Relaxed structures from a DFT study of an adatom of Bi on free-standing monolayer GaSe

They can include metastable forms and reference structures, such as a clean host or a free molecule. Learned potentials proposed many of the starting structures, and made any amorphous part.

A slab (BiGa72Se72, net moment 1 μB), relaxed in HSE06:
145
Lattice="22.6561 0 0 -11.328 19.6207 0 0 0 21" pbc="T T F"
Se 0.001 2.191 6.847
Se 7.543 15.254 6.846
Se 11.338 15.253 6.847
Se -9.429 18.526 6.848
Se 3.777 2.179 6.864
Se 7.554 2.179 6.858
Se 11.33 2.178 6.857
Se 15.106 2.179 6.859
Se 18.883 2.187 6.857
Se -1.886 5.443 6.874
Se 5.666 5.449 6.858
Se 9.442 5.449 6.858
Se 13.218 5.449 6.857
Se 1.89 5.452 6.86
Se 16.995 5.451 6.858
Se -3.773 8.718 6.862
Se 0.002 8.719 6.863
Se 3.777 8.72 6.861
Se 7.554 8.719 6.858
Se 11.33 8.719 6.858
Se 15.107 8.719 6.86
Se -5.661 11.989 6.861
Se -1.885 11.989 6.863
Se 1.89 11.99 6.863
Se 5.663 11.988 6.859
Se 9.442 11.99 6.863
Se 13.22 11.987 6.859
Se -7.551 15.26 6.865
Se -3.773 15.259 6.861
Se 0.004 15.259 6.863
Se 3.783 15.262 6.874
Se -5.66 18.529 6.86
Se -1.885 18.529 6.86
Se 1.888 18.528 6.859
Se 5.659 18.524 6.857
Se 9.446 18.527 6.902
Ga 0.029 0.017 8.002
Ga 7.556 0 8.012
Ga 11.33 -0.001 8.012
Ga 15.101 -0.001 8.015
Ga 18.863 0.01 8.001
Ga -1.883 3.262 8.026
Ga 1.889 3.273 8.015
Ga 5.668 3.27 8.012
Ga 9.442 3.269 8.011
Ga 13.217 3.27 8.01
Ga 16.991 3.273 8.014
Ga -3.776 6.539 8.018
Ga 0.004 6.54 8.018
Ga 3.779 6.54 8.013
Ga 7.554 6.539 8.011
Ga 11.33 6.539 8.011
Ga 15.106 6.539 8.012
Ga -5.661 9.809 8.014
Ga -1.886 9.809 8.016
Ga 1.89 9.809 8.015
Ga 5.666 9.809 8.013
Ga 9.442 9.807 8.012
Ga 13.219 9.807 8.012
Ga -7.549 13.077 8.014
Ga -3.773 13.079 8.015
Ga 0.002 13.079 8.016
Ga 3.778 13.077 8.018
Ga 7.55 13.078 8.014
Ga 11.333 13.077 8.013
Ga -1.885 16.349 8.014
Ga 9.44 16.316 8.001
Ga -9.441 16.351 8.011
Ga -5.66 16.35 8.014
Ga 1.889 16.351 8.018
Ga 5.674 16.35 8.025
Ga -7.547 19.618 8.014
Ga 3.785 -0.002 10.472
Ga 7.557 0 10.469
Ga 11.33 0 10.468
Ga 18.797 0.049 10.454
Ga 0.081 0.062 10.458
Ga -1.882 3.258 10.488
Ga 1.883 3.266 10.473
Ga 5.668 3.27 10.468
Ga 9.442 3.269 10.467
Ga 13.218 3.269 10.466
Ga 16.996 3.273 10.472
Ga -3.776 6.539 10.473
Ga 0.004 6.539 10.474
Ga 3.779 6.538 10.469
Ga 7.554 6.539 10.467
Ga 11.33 6.539 10.467
Ga 15.105 6.539 10.468
Ga -5.662 9.809 10.471
Ga -1.885 9.809 10.472
Ga 1.89 9.809 10.472
Ga 5.667 9.809 10.469
Ga 9.442 9.807 10.467
Ga 13.219 9.806 10.468
Ga -7.55 13.078 10.47
Ga -3.773 13.079 10.471
Ga 0.003 13.079 10.472
Ga 3.78 13.078 10.473
Ga 7.553 13.087 10.472
Ga 11.334 13.074 10.471
Ga 9.428 16.249 10.458
Ga -1.885 16.349 10.471
Ga -5.661 16.35 10.47
Ga 1.889 16.351 10.473
Ga 5.678 16.351 10.487
Ga 13.211 16.353 10.469
Ga 3.775 19.617 10.473
Se 9.439 18.531 11.487
Se 3.78 2.18 11.619
Se 7.555 2.18 11.621
Se 11.33 2.18 11.62
Se 15.104 2.18 11.618
Se -1.886 5.448 11.624
Se 1.892 5.448 11.624
Se 5.667 5.449 11.621
Se 9.442 5.449 11.62
Se 13.217 5.449 11.62
Se 16.991 5.451 11.625
Se -3.774 8.72 11.625
Se 0.002 8.719 11.626
Se 3.779 8.719 11.622
Se 7.555 8.718 11.621
Se 11.33 8.718 11.621
Se 15.106 8.718 11.622
Se -5.662 11.99 11.623
Se -1.886 11.989 11.625
Se 1.89 11.989 11.625
Se 5.668 11.988 11.623
Se 9.442 11.987 11.618
Se 13.221 11.985 11.623
Se 11.335 15.25 11.638
Se -7.554 15.262 11.618
Se -3.774 15.259 11.623
Se 0.002 15.259 11.625
Se 3.78 15.261 11.623
Se -9.427 18.53 11.637
Se -5.657 18.53 11.624
Se -1.885 18.53 11.622
Se 1.886 18.531 11.625
Se 0.007 2.189 11.667
Se 18.876 2.186 11.652
Se 7.548 15.25 11.666
Se 5.658 18.531 11.651
Bi 9.094 18.743 14.154

A slab (BiGa72Se72, net moment 3 μB), relaxed in HSE06:
145
Lattice="22.6561 0 0 -11.328 19.6207 0 0 0 21" pbc="T T F"
Se -0.001 2.18 6.34
Se 3.776 2.18 6.336
Se 7.552 2.18 6.336
Se 11.328 2.18 6.336
Se 15.103 2.18 6.336
Se 18.88 2.18 6.34
Se -1.888 5.449 6.339
Se 1.887 5.451 6.336
Se 5.664 5.45 6.336
Se 9.44 5.45 6.336
Se 13.216 5.45 6.336
Se 16.992 5.451 6.336
Se -3.776 8.72 6.337
Se 0 8.72 6.337
Se 3.776 8.721 6.336
Se 7.552 8.72 6.336
Se 11.328 8.72 6.336
Se 15.104 8.721 6.336
Se -5.664 11.991 6.337
Se -1.888 11.99 6.337
Se 1.888 11.991 6.337
Se 5.664 11.991 6.336
Se 9.44 11.991 6.336
Se 13.216 11.991 6.336
Se -7.552 15.261 6.337
Se -3.776 15.261 6.337
Se 0 15.261 6.337
Se 3.776 15.261 6.337
Se 7.551 15.261 6.336
Se 11.329 15.261 6.336
Se -9.441 18.531 6.339
Se -5.664 18.531 6.337
Se -1.888 18.531 6.337
Se 1.888 18.531 6.337
Se 5.665 18.531 6.339
Se 9.44 18.531 6.34
Ga -0.001 0 7.493
Ga 3.776 0 7.49
Ga 7.552 0 7.489
Ga 11.328 0 7.489
Ga 15.104 0 7.491
Ga 18.88 0 7.494
Ga -1.888 3.27 7.494
Ga 1.889 3.271 7.489
Ga 5.664 3.27 7.489
Ga 9.44 3.27 7.489
Ga 13.216 3.27 7.489
Ga 16.991 3.271 7.489
Ga -3.776 6.54 7.491
Ga 0 6.54 7.491
Ga 3.776 6.54 7.489
Ga 7.552 6.54 7.489
Ga 11.328 6.54 7.489
Ga 15.104 6.54 7.489
Ga -5.664 9.81 7.489
Ga -1.888 9.811 7.49
Ga 1.888 9.81 7.489
Ga 5.664 9.811 7.489
Ga 9.44 9.81 7.489
Ga 13.216 9.81 7.489
Ga -7.552 13.081 7.489
Ga -3.776 13.081 7.49
Ga 0 13.081 7.49
Ga 3.776 13.081 7.489
Ga 7.552 13.081 7.489
Ga 11.328 13.08 7.489
Ga 9.44 16.349 7.489
Ga -9.44 16.351 7.49
Ga -5.664 16.351 7.49
Ga -1.888 16.351 7.49
Ga 1.888 16.351 7.49
Ga 5.664 16.351 7.49
Ga 3.776 0 9.947
Ga 7.552 0 9.946
Ga 11.328 0 9.946
Ga 15.104 0 9.947
Ga 1.89 3.271 9.945
Ga 5.664 3.27 9.945
Ga 9.44 3.27 9.945
Ga 13.216 3.27 9.945
Ga 16.99 3.271 9.945
Ga -3.777 6.54 9.947
Ga 0 6.541 9.947
Ga 3.776 6.541 9.945
Ga 7.552 6.54 9.945
Ga 11.328 6.54 9.945
Ga 15.104 6.541 9.945
Ga -5.664 9.811 9.946
Ga -1.888 9.811 9.946
Ga 1.888 9.811 9.946
Ga 5.664 9.81 9.945
Ga 9.44 9.81 9.945
Ga 13.216 9.81 9.945
Ga -7.552 13.08 9.946
Ga -3.776 13.081 9.946
Ga 0 13.081 9.946
Ga 3.776 13.081 9.946
Ga 7.552 13.08 9.945
Ga 11.328 13.08 9.945
Ga 9.44 16.349 9.945
Ga -9.44 16.35 9.947
Ga -5.664 16.351 9.946
Ga -1.888 16.351 9.946
Ga 1.888 16.351 9.946
Ga 5.664 16.35 9.947
Ga 0 0 9.95
Ga 18.88 0 9.95
Ga -1.888 3.271 9.95
Se 0.002 2.181 11.102
Se 3.777 2.181 11.099
Se 7.552 2.18 11.098
Se 11.328 2.18 11.098
Se 15.103 2.181 11.099
Se 18.878 2.181 11.102
Se -1.888 5.451 11.101
Se 1.889 5.451 11.099
Se 5.664 5.451 11.098
Se 9.44 5.45 11.098
Se 13.216 5.45 11.098
Se 16.991 5.451 11.099
Se -3.776 8.721 11.099
Se 0 8.721 11.099
Se 3.776 8.721 11.098
Se 7.552 8.72 11.098
Se 11.328 8.72 11.098
Se 15.104 8.721 11.098
Se -5.664 11.991 11.099
Se -1.888 11.991 11.099
Se 1.888 11.991 11.098
Se 5.664 11.99 11.098
Se 9.44 11.99 11.098
Se 13.216 11.99 11.098
Se -7.552 15.26 11.099
Se -3.776 15.261 11.099
Se 0 15.261 11.099
Se 3.776 15.26 11.099
Se 7.552 15.26 11.099
Se 11.328 15.26 11.099
Se -9.439 18.53 11.101
Se -5.664 18.531 11.099
Se -1.888 18.531 11.099
Se 1.887 18.531 11.099
Se 5.663 18.53 11.101
Se 9.44 18.528 11.102
Bi 20.776 1.079 14.664

A slab (BiGa72Se72, charge -1), relaxed in HSE06:
145
Lattice="22.6561 0 0 -11.328 19.6207 0 0 0 21" pbc="T T F"
Se 0.068 2.174 7.254
Se 3.828 2.188 7.318
Se 7.594 2.192 7.347
Se -1.904 5.486 7.333
Se -9.376 18.513 7.318
Se -5.607 18.516 7.333
Se 11.37 2.194 7.414
Se 1.889 5.475 7.364
Se 5.672 5.485 7.355
Se 9.446 5.479 7.393
Se 13.217 5.453 7.433
Se -3.784 8.695 7.43
Se 0.003 8.721 7.421
Se 11.318 8.747 7.414
Se 15.108 8.708 7.421
Se 3.778 8.758 7.403
Se 7.546 8.764 7.402
Se -5.649 11.965 7.412
Se -1.87 11.982 7.416
Se 1.901 12.012 7.438
Se 9.416 12.044 7.434
Se 13.216 11.999 7.395
Se -7.524 15.243 7.376
Se -3.74 15.245 7.394
Se 0.039 15.271 7.447
Se 11.333 15.277 7.384
Se -1.84 18.527 7.392
Se 18.876 2.24 7.544
Se 5.667 12.042 7.455
Se 7.5 15.337 7.529
Se 9.452 18.581 7.475
Se 3.82 15.325 7.578
Se 1.951 18.568 7.555
Se 5.708 18.608 7.641
Se 16.982 5.338 7.689
Se 15.206 2.209 7.784
Ga 0.094 0.043 8.483
Ga 3.829 0.003 8.466
Ga 7.584 0.009 8.502
Ga -1.747 3.32 8.548
Ga 1.91 3.26 8.462
Ga 5.694 3.288 8.484
Ga 9.46 3.287 8.531
Ga -0.033 6.51 8.54
Ga 3.772 6.556 8.52
Ga 7.547 6.57 8.531
Ga -7.538 13.072 8.543
Ga -5.636 16.349 8.515
Ga -9.412 16.36 8.514
Ga 11.33 0.03 8.595
Ga -3.736 6.525 8.621
Ga 11.328 6.56 8.565
Ga 15.069 6.554 8.632
Ga -1.893 9.795 8.57
Ga 1.88 9.816 8.573
Ga 5.659 9.844 8.571
Ga 13.22 9.822 8.557
Ga 16.997 9.788 8.584
Ga 9.431 9.85 8.563
Ga -3.762 13.067 8.557
Ga 0.005 13.082 8.586
Ga 3.773 13.095 8.628
Ga 7.544 13.138 8.625
Ga 11.336 13.109 8.554
Ga -1.868 16.354 8.563
Ga 9.469 16.388 8.572
Ga 13.191 3.31 8.659
Ga 1.884 16.374 8.669
Ga 18.962 0.091 8.786
Ga 5.676 16.454 8.786
Ga 3.81 19.614 8.829
Ga 17.156 3.207 9.012
Ga 0.249 0.028 10.934
Ga 3.869 0.003 10.922
Ga 1.941 3.262 10.921
Ga 5.685 3.289 10.937
Ga 7.556 0.009 10.957
Ga 11.238 0.026 11.044
Ga 20.781 2.913 10.969
Ga 9.406 3.293 10.988
Ga -0.102 6.395 11.001
Ga 3.758 6.548 10.974
Ga 7.528 6.571 10.985
Ga 11.299 6.574 11.024
Ga -1.9 9.774 11.026
Ga 1.848 9.762 11.028
Ga 5.652 9.837 11.028
Ga 13.202 9.85 11.013
Ga 16.995 9.78 11.043
Ga 9.422 9.854 11.017
Ga -7.535 13.068 10.998
Ga -3.77 13.058 11.012
Ga -0.017 13.057 11.043
Ga 11.343 13.112 11.01
Ga -5.641 16.347 10.971
Ga -1.898 16.344 11.021
Ga -9.391 16.352 10.973
Ga 9.507 16.378 11.01
Ga 19.467 0.727 11.116
Ga 13.087 3.315 11.093
Ga 18.893 6.483 11.073
Ga 15.006 6.616 11.068
Ga 3.741 13.052 11.076
Ga 7.544 13.146 11.083
Ga 1.835 16.348 11.119
Ga 5.634 16.439 11.264
Ga 3.656 19.617 11.281
Ga 17.013 3.267 11.57
Se 0.181 2.153 12.15
Se 3.838 2.18 12.076
Se 7.531 2.189 12.116
Se -1.948 5.204 12.142
Se 1.889 5.425 12.103
Se 5.65 5.457 12.117
Se 9.397 5.476 12.144
Se -0.036 8.622 12.145
Se -7.516 15.251 12.129
Se -9.266 18.516 12.123
Se -5.621 18.528 12.114
Se 9.759 18.541 12.072
Se 11.208 2.199 12.219
Se 13.137 5.506 12.241
Se 16.893 5.653 12.245
Se -3.764 8.698 12.199
Se 3.769 8.713 12.16
Se 7.541 8.74 12.162
Se 11.304 8.764 12.161
Se 15.057 8.794 12.21
Se 1.848 11.936 12.202
Se -5.657 11.979 12.164
Se -1.9 11.959 12.179
Se 5.663 12.003 12.214
Se 9.45 12.03 12.181
Se 13.218 12.02 12.163
Se -3.784 15.244 12.152
Se -0.056 15.224 12.217
Se 11.388 15.272 12.162
Se -1.956 18.525 12.168
Se 14.864 2.216 12.316
Se 3.714 15.201 12.255
Se 7.613 15.332 12.254
Se 1.683 18.518 12.273
Se 5.073 18.316 12.801
Bi 18.537 0.291 13.58
Se 17.963 2.844 13.746

A slab (BiGa72Se72, charge -1, net moment 2 μB), relaxed in HSE06:
145
Lattice="22.6561 0 0 -11.328 19.6207 0 0 0 21" pbc="T T F"
Se 3.778 2.176 6.445
Se 7.551 2.179 6.446
Se 11.329 2.179 6.447
Se 15.102 2.176 6.445
Se 5.663 5.45 6.445
Se 9.44 5.45 6.444
Se 13.217 5.45 6.445
Se 1.885 5.454 6.445
Se 16.995 5.454 6.445
Se -3.776 8.719 6.448
Se 0 8.719 6.448
Se 3.775 8.72 6.447
Se 7.552 8.72 6.444
Se 11.328 8.72 6.444
Se 15.106 8.72 6.447
Se -5.663 11.991 6.449
Se -1.888 11.991 6.448
Se 1.887 11.991 6.449
Se 5.664 11.992 6.447
Se 9.44 11.991 6.445
Se 13.216 11.992 6.447
Se -7.553 15.261 6.448
Se -3.775 15.26 6.448
Se -0.001 15.26 6.448
Se 3.777 15.261 6.448
Se 7.547 15.261 6.445
Se 11.333 15.261 6.445
Se -5.665 18.531 6.448
Se -1.888 18.53 6.449
Se 1.889 18.531 6.448
Se -0.002 2.179 6.465
Se 18.883 2.178 6.465
Se -1.888 5.444 6.46
Se -9.446 18.534 6.46
Se 5.67 18.534 6.46
Se 9.44 18.534 6.465
Ga 3.776 0.001 7.602
Ga 7.551 0 7.6
Ga 11.329 0 7.6
Ga 15.104 0.001 7.603
Ga 18.884 0.002 7.623
Ga 22.653 0.002 7.623
Ga 1.893 3.273 7.606
Ga 5.661 3.269 7.598
Ga 9.44 3.269 7.599
Ga 13.219 3.269 7.599
Ga 16.987 3.273 7.606
Ga 20.768 3.266 7.623
Ga -3.777 6.54 7.602
Ga 0.001 6.54 7.602
Ga 3.773 6.539 7.598
Ga 7.552 6.54 7.595
Ga 11.328 6.54 7.595
Ga 15.107 6.539 7.599
Ga -5.663 9.809 7.6
Ga -1.888 9.81 7.601
Ga 1.887 9.809 7.6
Ga 5.664 9.811 7.599
Ga 9.44 9.811 7.595
Ga 13.217 9.811 7.599
Ga -7.553 13.081 7.6
Ga -3.775 13.081 7.601
Ga -0.001 13.081 7.601
Ga 3.777 13.082 7.6
Ga 7.552 13.083 7.599
Ga 11.328 13.083 7.599
Ga -9.441 16.35 7.602
Ga -1.888 16.349 7.601
Ga 9.44 16.345 7.606
Ga -5.664 16.351 7.601
Ga 1.888 16.351 7.601
Ga 5.665 16.35 7.603
Ga 3.776 0.002 10.06
Ga 7.551 0.001 10.058
Ga 11.329 0.001 10.058
Ga 15.104 0.002 10.06
Ga 18.887 0.004 10.084
Ga 22.649 0.004 10.084
Ga 1.882 3.267 10.066
Ga 5.664 3.267 10.056
Ga 9.44 3.268 10.058
Ga 13.216 3.267 10.056
Ga 16.998 3.267 10.066
Ga 20.768 3.262 10.084
Ga 0.002 6.539 10.06
Ga 3.773 6.542 10.056
Ga 7.552 6.54 10.052
Ga 11.328 6.54 10.052
Ga 15.107 6.542 10.056
Ga 18.878 6.539 10.06
Ga -5.665 9.809 10.058
Ga -1.888 9.81 10.059
Ga 1.889 9.809 10.058
Ga 5.662 9.811 10.058
Ga 9.44 9.81 10.052
Ga 13.218 9.811 10.058
Ga -7.553 13.08 10.058
Ga -3.776 13.081 10.059
Ga 0 13.081 10.059
Ga 3.778 13.08 10.058
Ga 7.549 13.082 10.056
Ga 11.331 13.082 10.056
Ga -9.442 16.349 10.06
Ga 5.666 16.349 10.06
Ga -5.664 16.351 10.059
Ga -1.888 16.35 10.059
Ga 1.888 16.351 10.059
Ga 9.44 16.358 10.066
Se -0.001 2.18 11.242
Se 3.781 2.181 11.211
Se 7.553 2.179 11.21
Se 11.327 2.179 11.21
Se 15.099 2.181 11.211
Se 18.881 2.18 11.242
Se -1.888 5.455 11.216
Se 1.891 5.454 11.211
Se 5.664 5.45 11.204
Se 9.44 5.452 11.205
Se 13.216 5.45 11.204
Se 16.989 5.454 11.211
Se -3.777 8.721 11.211
Se 0.001 8.721 11.211
Se 3.776 8.721 11.21
Se 7.553 8.719 11.205
Se 11.327 8.72 11.205
Se 15.104 8.721 11.21
Se -5.664 11.99 11.209
Se -1.888 11.992 11.21
Se 1.889 11.99 11.209
Se 5.663 11.99 11.21
Se 9.44 11.99 11.204
Se 13.217 11.99 11.21
Se -7.552 15.259 11.211
Se -3.775 15.26 11.21
Se -0.001 15.26 11.21
Se 3.776 15.259 11.211
Se 7.55 15.256 11.211
Se 11.33 15.256 11.211
Se -9.436 18.528 11.216
Se -5.663 18.531 11.211
Se -1.888 18.531 11.209
Se 1.887 18.531 11.211
Se 5.66 18.528 11.216
Se 9.44 18.531 11.242
Bi 20.77 1.087 14.556

A slab (BiGa72Se72, charge -2, net moment 1 μB), relaxed in HSE06:
145
Lattice="22.6561 0 0 -11.328 19.6207 0 0 0 21" pbc="T T F"
Se 1.871 5.419 7.244
Se 5.651 5.426 7.221
Se 9.441 5.426 7.216
Se 13.225 5.415 7.237
Se -3.771 8.721 7.233
Se -0.007 8.734 7.186
Se 3.767 8.697 7.187
Se 7.548 8.692 7.174
Se 11.334 8.693 7.179
Se 15.12 8.726 7.17
Se -5.657 12.011 7.203
Se -1.885 12.013 7.207
Se 1.887 12.006 7.177
Se 5.659 11.977 7.174
Se 9.441 11.974 7.17
Se 13.23 11.99 7.161
Se -7.563 15.293 7.236
Se -3.773 15.292 7.223
Se 0.016 15.296 7.238
Se 3.781 15.284 7.214
Se 7.547 15.254 7.19
Se 11.343 15.262 7.188
Se 3.73 2.178 7.287
Se 7.545 2.18 7.256
Se 11.362 2.18 7.287
Se -9.489 18.561 7.314
Se -5.682 18.553 7.255
Se -1.873 18.555 7.254
Se 1.935 18.561 7.298
Se -0.077 2.188 7.433
Se 15.175 2.189 7.411
Se -1.897 5.421 7.378
Se 17.009 5.417 7.372
Se 18.887 2.139 7.544
Se 5.748 18.576 7.499
Se 9.38 18.552 7.499
Ga 1.89 9.822 8.327
Ga 5.662 9.794 8.324
Ga 9.439 9.791 8.319
Ga 13.222 9.808 8.312
Ga -7.559 13.091 8.345
Ga 3.782 13.086 8.332
Ga 7.552 13.07 8.329
Ga 11.334 13.069 8.314
Ga 3.755 0.002 8.438
Ga 7.549 0.003 8.402
Ga 11.35 0.001 8.431
Ga 5.639 3.26 8.407
Ga 9.446 3.262 8.402
Ga 3.761 6.523 8.367
Ga 7.546 6.522 8.351
Ga 11.333 6.522 8.359
Ga 0.027 6.577 8.39
Ga 15.079 6.571 8.372
Ga -5.667 9.825 8.356
Ga -1.88 9.829 8.362
Ga -3.773 13.104 8.358
Ga 0.013 13.098 8.352
Ga 5.68 16.303 8.429
Ga 9.443 16.266 8.403
Ga -5.666 16.369 8.389
Ga -1.882 16.37 8.39
Ga 1.915 16.365 8.412
Ga 13.19 16.358 8.41
Ga 15.12 0.001 8.546
Ga 1.859 3.274 8.494
Ga 13.244 3.269 8.473
Ga -3.772 6.576 8.466
Ga 22.64 -0.001 8.57
Ga 17.026 3.281 8.649
Ga 20.733 3.292 8.671
Ga 18.902 0.018 8.864
Ga 3.767 6.53 10.826
Ga 7.545 6.526 10.809
Ga 11.326 6.531 10.818
Ga 0.078 6.672 10.832
Ga 15.029 6.661 10.812
Ga 1.909 9.848 10.784
Ga 5.663 9.788 10.78
Ga 9.438 9.784 10.776
Ga 13.208 9.823 10.769
Ga -5.677 9.854 10.818
Ga -1.871 9.859 10.824
Ga 7.552 13.045 10.788
Ga 11.353 13.021 10.77
Ga -7.559 13.09 10.803
Ga -3.773 13.112 10.815
Ga 0.014 13.1 10.811
Ga 3.774 13.061 10.79
Ga 9.499 16.129 10.836
Ga -5.663 16.362 10.847
Ga -1.885 16.364 10.848
Ga 3.763 0 10.897
Ga 7.549 0.004 10.86
Ga 11.338 -0.002 10.89
Ga 5.631 3.26 10.866
Ga 9.44 3.261 10.861
Ga 13.251 3.269 10.934
Ga -3.771 6.647 10.916
Ga 5.641 16.243 10.871
Ga 1.909 16.345 10.876
Ga 13.2 16.333 10.875
Ga 1.79 3.254 10.957
Ga 3.798 19.586 10.994
Ga 11.296 19.586 11.022
Ga 16.974 3.393 11.127
Ga -1.935 3.43 11.151
Ga 7.631 19.595 11.398
Se 3.778 8.728 11.944
Se 7.551 8.71 11.941
Se 11.329 8.724 11.936
Se 9.449 11.948 11.922
Se 5.662 11.952 11.932
Se 13.224 11.964 11.943
Se 3.756 2.183 12.044
Se 7.541 2.184 12.009
Se 11.32 2.185 12.038
Se 1.895 5.495 12.022
Se 5.663 5.458 11.983
Se 9.432 5.459 11.978
Se 13.204 5.493 12.01
Se 16.879 5.705 12.027
Se -3.777 8.842 12.008
Se 0.047 8.834 11.987
Se 15.067 8.813 11.978
Se -5.666 12.031 11.961
Se -1.881 12.037 11.965
Se 1.898 11.997 11.955
Se 11.392 15.105 12.012
Se -7.541 15.249 11.984
Se 3.747 15.166 12.015
Se 7.554 15.154 12.008
Se -3.774 15.273 11.992
Se -0.004 15.259 11.989
Se -5.655 18.53 12.018
Se -1.897 18.533 12.016
Se -1.774 5.731 12.053
Se 9.594 18.177 12.074
Se 5.568 18.318 12.102
Se -9.404 18.496 12.073
Se 1.855 18.505 12.071
Se -0.075 2.164 12.195
Se 15.093 2.17 12.16
Se 18.835 3.29 12.705
Bi 19.369 0.957 13.839

A slab (BiGa72Se72, charge -2, net moment 1 μB), relaxed in HSE06:
145
Lattice="22.6561 0 0 -11.328 19.6207 0 0 0 21" pbc="T T F"
Se 7.535 2.179 7.245
Se 1.871 5.419 7.24
Se 5.65 5.426 7.221
Se 9.443 5.425 7.21
Se 13.233 5.404 7.223
Se -3.766 8.721 7.217
Se -0.01 8.729 7.185
Se 3.767 8.696 7.188
Se 7.551 8.692 7.173
Se 11.34 8.688 7.176
Se 15.122 8.719 7.165
Se -5.661 12.004 7.195
Se -1.89 12.006 7.203
Se 1.882 12.002 7.172
Se 5.659 11.976 7.167
Se 9.443 11.973 7.167
Se 13.229 11.98 7.163
Se -7.566 15.287 7.225
Se -3.783 15.285 7.214
Se 0.001 15.284 7.221
Se 3.773 15.277 7.204
Se 7.539 15.254 7.168
Se 11.349 15.25 7.171
Se -1.89 18.548 7.24
Se -5.691 18.551 7.248
Se 3.719 2.179 7.283
Se 11.355 2.177 7.273
Se 17.023 5.431 7.315
Se 1.911 18.55 7.279
Se -9.488 18.563 7.298
Se 15.168 2.166 7.358
Se -1.898 5.389 7.432
Se 9.407 18.537 7.415
Se 5.707 18.571 7.406
Se 18.889 2.146 7.49
Se -0.109 2.211 7.476
Ga 7.551 6.52 8.349
Ga -5.663 9.812 8.347
Ga 1.884 9.819 8.324
Ga 5.663 9.797 8.32
Ga 9.448 9.789 8.315
Ga 13.234 9.796 8.315
Ga 0.005 13.093 8.346
Ga 3.78 13.087 8.326
Ga 7.551 13.082 8.317
Ga 11.338 13.071 8.315
Ga 15.095 13.086 8.339
Ga 3.743 0.002 8.434
Ga 7.539 0.001 8.394
Ga 13.269 3.247 8.448
Ga 5.63 3.256 8.399
Ga 9.445 3.256 8.39
Ga 3.754 6.52 8.368
Ga 11.35 6.51 8.351
Ga 15.11 6.546 8.36
Ga 0.025 6.569 8.397
Ga -1.888 9.819 8.361
Ga -3.78 13.097 8.352
Ga 5.676 16.335 8.397
Ga 9.443 16.282 8.374
Ga -5.675 16.365 8.378
Ga -1.89 16.364 8.376
Ga 1.901 16.361 8.392
Ga 13.184 16.36 8.393
Ga 0.01 19.616 8.415
Ga 15.117 0.001 8.518
Ga 1.848 3.277 8.505
Ga -3.789 6.573 8.465
Ga 11.293 19.616 8.552
Ga 17.022 3.275 8.666
Ga 18.884 -0.001 8.793
Ga 20.66 3.252 8.751
Ga 7.535 -0.001 10.849
Ga 9.443 3.255 10.845
Ga 3.764 6.529 10.825
Ga 7.555 6.523 10.804
Ga 11.35 6.513 10.807
Ga 15.113 6.575 10.802
Ga 0.083 6.678 10.831
Ga -5.671 9.835 10.808
Ga -1.883 9.843 10.821
Ga 5.667 9.798 10.774
Ga 9.449 9.785 10.769
Ga 13.234 9.798 10.77
Ga 1.906 9.857 10.779
Ga 11.355 13.034 10.769
Ga -3.781 13.101 10.806
Ga 0.006 13.093 10.801
Ga 3.777 13.076 10.781
Ga 7.551 13.065 10.774
Ga 15.093 13.083 10.795
Ga 9.485 16.199 10.812
Ga 5.65 16.304 10.843
Ga -5.675 16.36 10.834
Ga -1.894 16.36 10.832
Ga 13.29 3.249 10.907
Ga 5.626 3.258 10.856
Ga -3.805 6.613 10.912
Ga 1.894 16.342 10.852
Ga 13.187 16.342 10.856
Ga -7.584 19.618 10.891
Ga -0.006 19.612 10.87
Ga 1.78 3.261 10.964
Ga 3.766 19.582 10.974
Ga 11.261 19.585 11.004
Ga 17.229 2.993 11.171
Ga 18.769 0.246 11.319
Ga 20.67 3.42 11.267
Se 3.782 8.735 11.934
Se 7.557 8.712 11.93
Se 11.337 8.712 11.924
Se -5.673 12.02 11.949
Se 1.9 12.009 11.945
Se 5.664 11.963 11.921
Se 9.447 11.955 11.908
Se 13.226 11.954 11.934
Se 3.759 2.182 12.038
Se 7.538 2.182 11.993
Se 11.321 2.179 12.006
Se 1.9 5.505 12.031
Se 5.668 5.457 11.974
Se 9.443 5.452 11.965
Se 13.228 5.472 11.985
Se 16.932 5.552 11.976
Se -1.772 5.764 12.047
Se -3.782 8.826 12.003
Se 0.05 8.845 11.983
Se 15.093 8.76 11.956
Se -1.887 12.029 11.955
Se 11.372 15.132 11.991
Se -7.553 15.247 11.967
Se 3.754 15.192 11.982
Se 7.55 15.179 11.974
Se -3.784 15.268 11.975
Se -0.016 15.252 11.974
Se 9.498 18.272 12.003
Se -5.668 18.526 12.006
Se -1.914 18.527 12
Se 1.822 18.487 12.049
Se 5.551 18.364 12.094
Se -9.422 18.494 12.058
Se -0.063 2.148 12.207
Se 15.072 2.128 12.157
Se 18.935 3.354 13.006
Bi 19.535 0.909 13.837
